Relaxed structures from a DFT study of O on C's site next to a vacancy of C in SiC (F-43m)

They can include metastable forms and reference structures, such as a clean host or a free molecule. Learned potentials proposed many of the starting structures, and made any amorphous part.

A periodic cell (C126OSi128), relaxed in DD-r2SCAN (15.3% exact exchange):
255
Lattice="-8.6886 8.6886 8.6886 8.6886 -8.6886 8.6886 8.6886 8.6886 -8.6886" pbc="T T T"
C 7.614 7.615 -7.59
Si 8.701 6.527 -6.492
Si 6.522 8.692 -6.513
C 7.598 5.432 -5.419
C 11.935 5.369 -5.359
C 5.431 7.603 -5.431
C 9.717 7.612 -5.35
Si 8.686 4.342 -4.341
Si 13.03 4.321 -4.313
Si 6.514 6.517 -4.338
Si 10.846 6.511 -4.326
Si 8.661 8.696 -4.306
Si 6.513 10.86 -4.344
C 7.599 3.255 -3.255
C 5.427 5.432 -3.257
C 5.429 9.767 -3.26
C 3.27 11.933 -3.271
C 11.946 3.235 -3.235
C 9.765 5.421 -3.243
C 7.581 7.602 -3.234
Si 4.341 2.203 -2.196
Si 13.034 2.16 -2.16
Si 6.515 4.346 -2.171
Si 10.856 4.335 -2.165
Si 4.341 6.515 -2.171
Si 8.682 6.513 -2.164
Si 6.507 8.682 -2.161
Si 4.348 10.836 -2.18
C 11.947 1.077 -1.078
C 3.246 1.158 -1.147
C 9.767 3.248 -1.08
C 5.427 3.264 -1.091
C 14.115 3.259 -1.084
C 3.254 5.432 -1.087
C 7.598 5.428 -1.08
C 11.943 5.429 -1.084
C 5.423 7.6 -1.077
C 9.774 7.602 -1.084
C 3.257 9.77 -1.088
C 7.603 9.77 -1.084
C 5.437 11.928 -1.102
C 1.134 11.988 -1.075
Si 0.012 0.024 0.011
Si 6.481 2.147 -0.008
Si 2.157 2.191 -0.006
Si 10.856 2.165 0.002
Si 4.342 4.345 0.001
Si 8.676 4.333 0.002
Si 13.029 4.345 -0.001
Si 2.17 6.516 -0.001
Si 6.514 6.513 0.006
Si 10.858 6.515 -0.001
Si 0.002 8.692 -0.003
Si 4.342 8.682 0.005
Si 6.527 10.845 0.004
Si 2.18 10.858 0.001
Si 4.392 12.98 -0.004
Si 0.079 13.119 0.034
C 5.368 1.034 1.054
C 9.766 1.081 1.087
C 14.12 1.085 1.087
C 1.028 1.167 1.096
C 7.582 3.241 1.084
C 3.252 3.263 1.084
C 11.943 3.255 1.086
C 1.085 5.432 1.086
C 5.431 5.429 1.093
C 9.769 5.424 1.086
C -1.085 7.607 1.084
C 3.258 7.6 1.09
C 7.603 7.6 1.09
C 1.091 9.779 1.082
C 5.429 9.773 1.087
C -1.047 11.977 1.081
C 3.256 11.973 1.063
C 1.169 14.203 1.139
Si 6.468 -0.025 2.148
Si 2.034 0.011 2.184
Si 10.856 -0.006 2.167
Si 4.32 2.146 2.153
Si -0.028 2.21 2.18
Si 8.671 2.162 2.169
Si 13.032 2.167 2.165
Si 2.172 4.346 2.174
Si 6.513 4.334 2.178
Si 10.855 4.339 2.167
Si 0.003 6.519 2.169
Si 4.35 6.515 2.18
Si 8.69 6.513 2.176
Si -2.169 8.695 2.169
Si 2.175 8.689 2.171
Si 6.519 8.685 2.178
Si 0.006 10.869 2.173
Si 4.349 10.865 2.172
Si -2.159 13.041 2.172
Si 2.164 13.051 2.194
C 11.947 -3.25 3.249
C 5.368 -1.118 3.207
C 3.231 1.061 3.234
C 7.576 1.071 3.243
C 5.42 3.243 3.25
C 9.766 -1.086 3.253
C -1.094 1.096 3.269
C 11.946 1.081 3.253
C 1.081 3.271 3.265
C 9.769 3.255 3.26
C 14.118 3.256 3.251
C -1.085 5.432 3.254
C 3.262 5.431 3.262
C 7.613 5.426 3.271
C 11.945 5.428 3.254
C 1.09 7.604 3.255
C 5.442 7.6 3.27
C -1.083 9.777 3.254
C 3.259 9.779 3.254
C 7.605 9.77 3.261
C 1.087 11.937 3.266
C 5.43 11.942 3.261
C -3.253 11.951 3.253
Si 13.034 -4.333 4.332
Si 6.481 -2.18 4.319
Si 10.856 -2.171 4.337
Si 4.32 -0.019 4.318
Si 8.671 -0.003 4.334
Si 13.032 -0.007 4.34
Si 2.162 2.165 4.337
Si 6.509 2.166 4.339
Si 10.855 2.158 4.33
Si 0.003 4.35 4.346
Si 4.349 4.339 4.344
Si 13.036 4.336 4.32
Si -2.161 6.52 4.329
Si 2.176 6.518 4.345
Si -4.34 8.688 4.349
Si 0.005 8.69 4.338
Si 4.35 8.69 4.347
Si -2.17 10.863 4.34
Si 6.518 10.856 4.347
Si 8.7 4.345 4.36
Si 6.538 6.518 4.367
Si 2.171 10.858 4.352
C 7.599 -5.428 5.427
C 11.946 -5.407 5.407
C 5.427 -3.263 5.437
C 9.766 -3.253 5.421
C 3.252 -1.089 5.435
C 7.582 -1.088 5.413
C 11.943 -1.087 5.427
C 1.081 1.093 5.443
C 5.42 1.077 5.415
C 9.769 1.088 5.427
C -1.084 3.256 5.429
C 3.259 3.252 5.425
C 7.608 3.261 5.434
C -3.251 5.414 5.412
C 1.088 5.433 5.432
C 5.442 5.428 5.437
C -1.08 7.6 5.417
C 3.261 7.603 5.432
C -3.258 9.777 5.426
C 1.084 9.769 5.434
C 5.436 9.769 5.434
C 9.822 5.441 5.472
C -5.432 7.58 5.457
C 7.642 7.597 5.461
Si 8.686 -6.514 6.514
Si 6.515 -4.344 6.518
Si 10.856 -4.338 6.507
Si 4.342 -2.171 6.517
Si 8.676 -2.171 6.505
Si 2.172 0.002 6.519
Si 6.513 0.005 6.507
Si 10.855 -0.005 6.512
Si 0.003 2.174 6.522
Si 4.349 2.172 6.512
Si 8.7 2.188 6.518
Si -2.157 4.336 6.508
Si 2.176 4.342 6.514
Si 10.881 4.304 6.477
Si 6.54 4.358 6.531
Si -4.296 6.512 6.464
Si 0.003 6.516 6.513
Si 4.352 6.516 6.519
Si -6.525 8.71 6.535
Si -2.169 8.681 6.499
Si 2.172 8.685 6.52
Si 6.53 8.688 6.525
Si -0.008 10.854 6.518
Si 8.767 6.55 6.603
O -5.233 5.24 7.413
C 7.598 -7.591 7.604
C 9.765 -5.416 7.594
C 7.598 -3.252 7.6
C 5.431 -1.079 7.601
C 9.769 -1.086 7.597
C 3.262 1.09 7.603
C 7.613 1.099 7.599
C 1.088 3.259 7.605
C 5.442 3.264 7.601
C -1.084 5.424 7.596
C 3.261 5.429 7.601
C 7.637 5.449 7.621
C -3.255 7.566 7.565
C 1.083 7.6 7.603
C 5.439 7.601 7.606
C -1.1 9.762 7.601
C -7.52 7.656 7.687
Si -4.454 8.649 8.576
Si 6.514 -6.511 8.69
Si 8.682 -4.337 8.686
Si 6.514 -2.167 8.685
Si 0.003 -0.004 8.692
Si 4.35 0.008 8.687
Si 2.176 2.172 8.69
Si 6.538 2.195 8.69
Si 0.003 4.34 8.689
Si 4.352 4.347 8.689
Si -2.173 6.506 8.679
Si 2.173 6.514 8.687
Si 6.536 6.527 8.7
Si -0.009 8.682 8.687
Si 4.349 8.684 8.691
Si -6.182 7.11 9.283
C -3.255 5.393 9.738
C 7.581 -5.406 9.775
C 5.423 -3.25 9.772
C 3.258 -1.082 9.773
C 1.09 1.083 9.776
C 5.442 1.097 9.772
C -1.08 3.245 9.772
C 3.261 3.259 9.776
C 1.083 5.431 9.772
C 5.439 5.434 9.773
C -1.101 7.594 9.766
C 3.258 7.6 9.772
Si -4.454 6.404 10.821
Si 6.507 -4.333 10.855
Si 4.342 -2.168 10.855
Si 2.175 -0.002 10.862
Si 0.005 2.166 10.862
Si 4.35 2.174 10.862
Si -2.169 4.326 10.853
Si 2.172 4.347 10.858
Si -0.009 6.515 10.855
Si 4.349 6.518 10.856
C 5.429 -1.085 11.945
C 1.084 3.262 11.941
C -1.1 5.428 11.934
C 1.091 -1.09 11.951
C 3.259 1.081 11.952
Si 2.18 -2.172 13.031
Si 0.006 0 13.042
Si 2.171 2.18 13.03
Si -0.008 4.345 13.027
C 1.087 1.093 14.109

A periodic cell (C126OSi128, charge +2), relaxed in r2SCAN:
255
Lattice="-8.7133 8.7133 8.7133 8.7133 -8.7133 8.7133 8.7133 8.7133 -8.7133" pbc="T T T"
Si 8.651 6.518 -6.488
Si 6.536 8.708 -6.528
C 5.446 7.626 -5.445
C 9.778 7.567 -5.435
C 5.446 11.977 -5.445
Si 4.352 8.72 -4.352
Si 6.531 10.894 -4.353
Si 8.703 4.347 -4.335
Si 6.516 6.539 -4.343
Si 10.873 6.517 -4.311
Si 8.686 8.711 -4.332
C 7.621 3.266 -3.265
C 11.975 3.258 -3.257
C 5.441 5.448 -3.267
C 3.265 7.628 -3.266
C 7.613 7.619 -3.257
C 5.442 9.808 -3.263
C 9.79 5.435 -3.25
C 3.263 12.011 -3.236
Si 4.373 2.231 -2.228
Si 8.719 2.181 -2.177
Si 13.074 2.169 -2.168
Si 10.889 4.349 -2.16
Si 6.536 4.364 -2.177
Si 4.352 6.538 -2.176
Si 8.705 6.534 -2.16
Si 6.525 8.718 -2.168
Si 4.353 10.901 -2.172
Si 2.189 13.13 -2.133
C 3.274 1.181 -1.176
C 11.982 1.086 -1.085
C 5.45 3.278 -1.098
C 9.802 3.264 -1.082
C 14.16 3.264 -1.085
C 3.266 5.446 -1.091
C 7.62 5.446 -1.082
C 11.979 5.442 -1.083
C 5.441 7.626 -1.085
C 9.798 7.623 -1.083
C 3.262 9.809 -1.085
C 7.619 9.805 -1.085
C 1.098 12.021 -1.048
Si 0.015 0.004 -0.001
Si 8.717 0.004 -0.004
Si 13.07 -0.003 0.002
Si 2.198 2.198 -0.025
Si 6.52 2.164 -0.02
Si 10.892 2.175 0.006
Si 8.704 4.349 0.005
Si 0.002 4.358 -0.004
Si 4.36 4.361 -0.004
Si 13.071 4.352 0.007
Si 2.179 6.534 -0.002
Si 6.531 6.536 0.006
Si 10.886 6.53 0.008
Si 4.353 8.714 0.002
Si 8.708 8.715 0.007
Si 2.175 10.884 0.005
C 5.39 1.035 1.049
C 11.978 -1.084 1.089
C 1.116 1.073 1.078
C 9.8 1.09 1.093
C 14.168 1.079 1.09
C -1.08 3.259 1.088
C 3.268 3.266 1.084
C 7.607 3.251 1.088
C 11.982 3.263 1.093
C 1.093 5.443 1.086
C 5.446 5.444 1.093
C 9.795 5.439 1.093
C -1.088 7.622 1.087
C 3.272 7.622 1.089
C 7.619 7.626 1.093
C 1.09 9.8 1.089
C 5.435 9.813 1.09
C -1.101 11.97 1.102
C 3.237 12.014 1.087
C -1.057 16.308 1.087
O 0.909 13.98 1.278
Si 6.512 -0.011 2.149
Si 4.344 2.156 2.149
Si 8.714 -2.172 2.176
Si 13.062 -2.171 2.175
Si 2.084 -0.008 2.242
Si 10.889 0.007 2.183
Si 0.002 2.184 2.189
Si 8.704 2.174 2.179
Si 13.071 2.175 2.182
Si 6.53 4.349 2.179
Si -2.176 4.353 2.18
Si 2.184 4.358 2.176
Si 10.889 4.354 2.182
Si 0.006 6.533 2.173
Si 4.363 6.533 2.183
Si 8.71 6.533 2.182
Si 2.185 8.706 2.175
Si 6.531 8.716 2.182
Si -0.008 10.868 2.181
Si 4.35 10.894 2.185
Si 2.16 13.008 2.225
C 5.397 -1.097 3.243
C 3.259 1.042 3.243
C 7.618 -3.261 3.266
C 11.977 -3.255 3.258
C 9.798 -1.082 3.27
C -1.083 1.081 3.267
C 7.601 1.078 3.257
C 11.978 1.099 3.279
C 5.434 3.245 3.257
C 1.095 3.263 3.266
C 9.796 3.269 3.275
C -1.08 5.441 3.259
C 3.274 5.442 3.27
C 7.624 5.441 3.275
C 11.979 5.445 3.27
C 1.101 7.621 3.258
C 5.454 7.623 3.279
C 9.801 7.623 3.27
C -1.088 9.797 3.263
C 3.268 9.803 3.268
C 7.619 9.804 3.268
C 1.073 11.966 3.279
C -1.105 14.144 3.279
C 3.209 14.136 3.278
Si 13.064 -4.34 4.341
Si -2.164 6.536 4.34
Si 0.016 8.708 4.341
Si -2.175 10.896 4.345
Si 8.713 -4.354 4.357
Si 6.527 -2.191 4.357
Si 10.888 -2.172 4.355
Si 4.344 -0.012 4.369
Si 8.703 0.005 4.353
Si 2.165 2.171 4.357
Si 6.528 2.172 4.352
Si 10.889 2.195 4.372
Si 4.36 4.348 4.353
Si -4.356 4.359 4.356
Si 0.002 4.357 4.357
Si 8.719 4.363 4.367
Si 2.184 6.532 4.355
Si 6.551 6.533 4.372
Si 4.362 8.709 4.361
Si 2.181 10.874 4.371
Si 6.536 10.889 4.36
Si 4.353 13.043 4.381
C 7.62 -5.443 5.444
C 5.432 -3.269 5.443
C 9.798 -3.262 5.442
C 7.609 -1.088 5.437
C 1.086 1.076 5.443
C 5.437 1.082 5.442
C -1.087 3.264 5.444
C 3.268 3.253 5.437
C -3.252 5.44 5.425
C 1.093 5.442 5.442
C -5.433 7.638 5.441
C -1.062 7.623 5.414
C 3.271 7.622 5.447
C -3.255 9.816 5.427
C 1.09 9.798 5.446
C 3.257 -1.098 5.452
C 9.797 1.101 5.455
C 7.625 3.269 5.45
C 5.457 5.441 5.455
C 9.816 5.461 5.466
C 7.654 7.621 5.478
C 5.45 9.8 5.451
Si 8.713 -6.532 6.531
Si 6.533 -4.361 6.539
Si 10.892 -4.35 6.526
Si 4.352 -2.183 6.548
Si 8.708 -2.18 6.531
Si 2.173 -0.004 6.548
Si 6.529 -0.002 6.536
Si 10.887 0.002 6.536
Si -0.005 2.177 6.539
Si 4.354 2.174 6.536
Si 8.709 2.188 6.542
Si -2.176 4.357 6.531
Si 2.176 4.352 6.531
Si 6.544 4.353 6.542
Si 0.006 6.536 6.526
Si 4.358 6.532 6.536
Si -4.307 6.553 6.5
Si -2.127 8.731 6.485
Si 2.181 8.709 6.537
Si 6.543 8.71 6.542
Si 8.773 6.546 6.58
C -3.176 7.631 7.537
C 7.632 -7.628 7.631
C 9.8 -5.443 7.619
C 7.62 -3.268 7.622
C 5.443 -1.091 7.626
C 9.799 -1.089 7.621
C 3.265 1.087 7.626
C 7.624 1.092 7.626
C -3.272 3.276 7.631
C 1.088 3.264 7.622
C 5.448 3.268 7.626
C -1.087 5.444 7.619
C 3.266 5.443 7.621
C 1.088 7.624 7.622
C 5.452 7.62 7.628
C -1.079 9.807 7.615
C -5.394 5.523 7.675
C 7.663 5.456 7.666
C -7.548 7.676 7.675
Si -4.352 8.719 8.491
Si 6.538 -6.539 8.715
Si 6.534 -2.181 8.715
Si 4.351 -0.005 8.716
Si 8.712 -0.006 8.712
Si -2.183 2.183 8.715
Si 2.175 2.178 8.715
Si 6.521 2.165 8.711
Si 8.662 4.307 8.722
Si -4.353 4.372 8.712
Si 0.001 4.359 8.71
Si 4.35 4.356 8.711
Si 2.176 6.537 8.711
Si 6.527 6.532 8.718
Si -2.16 6.556 8.688
Si -6.022 7.048 8.689
C 5.448 -3.272 9.804
C 3.263 -1.093 9.804
C 1.084 1.092 9.804
C 5.441 1.085 9.803
C -1.099 3.277 9.801
C 3.264 3.27 9.8
C 5.443 5.447 9.802
C -3.284 5.473 9.791
C 1.085 5.45 9.799
C -1.091 7.626 9.797
Si 4.356 -2.181 10.892
Si 2.175 0 10.892
Si 6.534 -0.006 10.888
Si -0.004 2.182 10.893
Si 4.35 2.178 10.888
Si 6.51 4.35 10.894
Si -2.173 4.36 10.902
Si 2.175 4.364 10.886
Si -4.366 6.441 10.955
C 5.449 -1.091 11.976
C 3.265 1.093 11.976
C -3.276 3.275 11.981
C 1.083 3.277 11.973
C 5.44 3.269 11.977
Si 2.186 -2.17 13.07
Si 0.001 0.001 13.069
Si 4.366 0.01 13.057
Si 2.178 2.193 13.054
C 1.083 1.105 14.139
C 3.265 3.296 14.128
Si 2.195 0.05 15.213

A periodic cell (C126OSi128, charge +1, net moment 1 μB), relaxed in r2SCAN:
255
Lattice="-8.7133 8.7133 8.7133 8.7133 -8.7133 8.7133 8.7133 8.7133 -8.7133" pbc="T T T"
Si 8.653 6.524 -6.487
Si 6.537 8.711 -6.529
C 9.772 7.577 -5.443
C 7.624 9.801 -5.446
C 5.442 11.982 -5.442
Si 4.352 8.72 -4.352
Si 6.53 10.894 -4.354
Si 8.703 4.347 -4.338
Si 6.517 6.538 -4.344
Si 10.877 6.521 -4.338
Si 8.691 8.708 -4.346
C 7.621 3.265 -3.265
C 5.441 5.447 -3.267
C 9.793 5.437 -3.26
C 3.264 7.628 -3.266
C 7.612 7.62 -3.261
C 5.441 9.806 -3.263
C 3.262 12.015 -3.227
Si 4.369 2.223 -2.215
Si 8.719 2.18 -2.176
Si 13.072 2.171 -2.171
Si 6.537 4.363 -2.176
Si 10.89 4.351 -2.169
Si 4.352 6.538 -2.176
Si 8.707 6.534 -2.169
Si 6.527 8.716 -2.171
Si 4.355 10.9 -2.171
Si 2.199 13.147 -2.11
C 3.276 1.175 -1.158
C 7.636 1.095 -1.095
C 11.982 1.086 -1.085
C 5.452 3.28 -1.095
C 9.803 3.267 -1.085
C 14.156 3.268 -1.089
C 3.266 5.447 -1.09
C 7.623 5.447 -1.085
C 11.978 5.444 -1.089
C 5.442 7.625 -1.085
C 9.8 7.622 -1.089
C 3.262 9.807 -1.084
C 7.624 9.8 -1.089
C 1.098 12.021 -1.043
Si 0.015 0.016 -0.002
Si 8.717 0.003 -0.002
Si 13.07 -0.002 0.002
Si 2.183 2.2 -0.02
Si 6.525 2.169 -0.015
Si 10.892 2.178 0.005
Si 4.359 4.36 -0.002
Si 8.708 4.352 0.004
Si 13.068 4.356 0.003
Si 2.177 6.534 -0.002
Si 6.534 6.536 0.005
Si 10.887 6.531 0.003
Si 4.354 8.713 0.002
Si 8.712 8.712 0.003
Si 2.177 10.886 0.007
C 11.978 -1.085 1.09
C 1.063 1.126 1.078
C 5.408 1.052 1.056
C 9.801 1.092 1.093
C 14.165 1.082 1.091
C 3.266 3.27 1.083
C 7.613 3.257 1.089
C 11.981 3.266 1.093
C 1.089 5.446 1.086
C 5.448 5.445 1.093
C 9.798 5.442 1.093
C 3.272 7.622 1.09
C 7.622 7.625 1.093
C 1.087 9.798 1.088
C 5.439 9.809 1.091
C 3.241 12.009 1.087
C -1.062 16.312 1.087
O 0.901 13.971 1.281
Si 2.073 -0.031 2.138
Si 8.714 -2.176 2.176
Si 13.062 -2.173 2.176
Si 6.51 -0.016 2.151
Si 10.889 0.008 2.184
Si -0.013 2.199 2.181
Si 4.34 2.154 2.151
Si 8.706 2.176 2.182
Si 13.07 2.179 2.184
Si 2.181 4.358 2.176
Si 6.533 4.35 2.182
Si 10.89 4.357 2.185
Si 0.002 6.533 2.174
Si 4.364 6.533 2.184
Si 8.713 6.534 2.185
Si 2.183 8.706 2.176
Si 6.535 8.714 2.184
Si -0.009 10.866 2.182
Si 4.354 10.894 2.185
Si 2.167 13.01 2.226
C 5.391 -1.112 3.215
C 3.244 1.035 3.216
C 11.977 -3.257 3.259
C 9.799 -1.082 3.269
C 14.157 -1.088 3.267
C 7.605 1.079 3.256
C 11.978 1.101 3.28
C 5.435 3.248 3.256
C 1.088 3.269 3.265
C 9.798 3.272 3.278
C -1.086 5.445 3.263
C 3.274 5.443 3.269
C 7.628 5.442 3.278
C -3.267 7.623 3.267
C 1.099 7.621 3.259
C 5.457 7.622 3.28
C -1.091 9.795 3.265
C 3.268 9.801 3.267
C 7.624 9.799 3.272
C 1.072 11.962 3.277
C 5.444 11.981 3.267
C -1.108 14.143 3.277
C 3.22 14.129 3.27
Si 13.063 -4.343 4.345
Si 6.515 -2.189 4.334
Si 4.336 -0.02 4.332
Si 2.167 2.159 4.334
Si 6.528 2.172 4.35
Si -2.17 6.536 4.349
Si 0.013 8.707 4.345
Si -2.178 10.893 4.35
Si 8.714 -4.355 4.356
Si 10.888 -2.173 4.355
Si 8.703 0.005 4.353
Si 10.89 2.2 4.377
Si 4.361 4.347 4.353
Si -4.357 4.363 4.365
Si 0.001 4.358 4.356
Si 8.723 4.367 4.375
Si 2.184 6.532 4.355
Si 6.556 6.534 4.378
Si -4.351 8.72 4.354
Si 4.362 8.709 4.361
Si 2.181 10.874 4.369
Si 6.537 10.887 4.359
Si 4.35 13.049 4.367
C 7.62 -5.444 5.444
C 11.979 -5.42 5.421
C 5.431 -3.27 5.435
C 9.798 -3.262 5.441
C 3.257 -1.099 5.439
C 7.606 -1.09 5.429
C 1.086 1.075 5.435
C 5.432 1.076 5.427
C 3.266 3.25 5.429
C -1.088 3.264 5.444
C -3.256 5.445 5.437
C 1.094 5.442 5.441
C -1.064 7.623 5.421
C 3.271 7.622 5.447
C -3.257 9.814 5.434
C 1.09 9.798 5.447
C 9.797 1.101 5.456
C 7.626 3.269 5.451
C 5.457 5.441 5.456
C 9.82 5.463 5.477
C -5.433 7.637 5.452
C 7.658 7.62 5.486
C 5.449 9.798 5.45
C 3.263 11.97 5.453
Si 8.711 -6.532 6.532
Si 6.53 -4.358 6.532
Si 10.89 -4.349 6.527
Si 4.35 -2.182 6.534
Si 8.703 -2.178 6.526
Si 2.175 -0.006 6.534
Si 6.525 -0.003 6.524
Si 10.887 0.002 6.537
Si -0.002 2.174 6.532
Si 4.353 2.169 6.524
Si 8.711 2.19 6.544
Si 2.178 4.347 6.526
Si -2.176 4.355 6.532
Si 6.546 4.355 6.544
Si 0.007 6.533 6.527
Si 4.358 6.531 6.537
Si -4.32 6.552 6.527
Si -2.134 8.726 6.498
Si 2.181 8.709 6.538
Si 6.543 8.712 6.543
Si -6.519 8.75 6.528
Si 8.79 6.556 6.603
C 7.622 -7.623 7.628
C 9.795 -5.436 7.616
C 7.616 -3.264 7.618
C 5.441 -1.09 7.62
C 9.796 -1.09 7.619
C 3.266 1.085 7.62
C 7.621 1.09 7.621
C -3.266 3.266 7.628
C 1.092 3.26 7.618
C 5.447 3.265 7.621
C -1.079 5.439 7.616
C 3.266 5.44 7.619
C -3.182 7.633 7.555
C 1.09 7.623 7.623
C 5.45 7.62 7.629
C -5.394 5.537 7.705
C 7.664 5.456 7.67
C -7.533 7.677 7.705
Si -4.347 8.723 8.538
Si 6.534 -6.532 8.714
Si 8.708 -4.351 8.709
Si 6.529 -2.179 8.711
Si 4.35 -0.006 8.712
Si 8.709 -0.006 8.709
Si -2.176 2.178 8.714
Si 2.177 2.173 8.711
Si 6.519 2.163 8.709
Si 8.664 4.308 8.729
Si -4.341 4.372 8.711
Si 0.005 4.352 8.709
Si 4.35 4.353 8.709
Si -2.158 6.54 8.694
Si 2.177 6.534 8.711
Si 6.528 6.534 8.72
Si -5.987 7.083 8.884
C 7.614 -5.436 9.802
C 5.441 -3.265 9.803
C 3.264 -1.093 9.804
C 7.622 -1.091 9.8
C 1.091 1.085 9.803
C 5.439 1.083 9.802
C -1.08 3.258 9.802
C 3.265 3.266 9.8
C 7.609 3.253 9.815
C -3.231 5.42 9.791
C 1.088 5.446 9.799
C 5.441 5.445 9.802
C -1.087 7.623 9.797
Si 6.528 -4.351 10.893
Si 4.353 -2.179 10.895
Si 2.177 -0.003 10.894
Si 6.531 -0.007 10.89
Si 0.005 2.172 10.893
Si 4.349 2.175 10.89
Si -2.158 4.344 10.894
Si 6.509 4.348 10.895
Si 2.176 4.359 10.888
Si -4.388 6.43 10.851
C 3.265 -3.266 11.988
C 1.09 -1.091 11.988
C 3.266 1.09 11.98
C 1.087 3.271 11.976
C 5.438 3.266 11.979
C -1.088 5.445 11.978
Si 2.188 -2.168 13.081
Si 0.005 0 13.078
Si 2.179 2.188 13.063
C 1.087 1.101 14.15
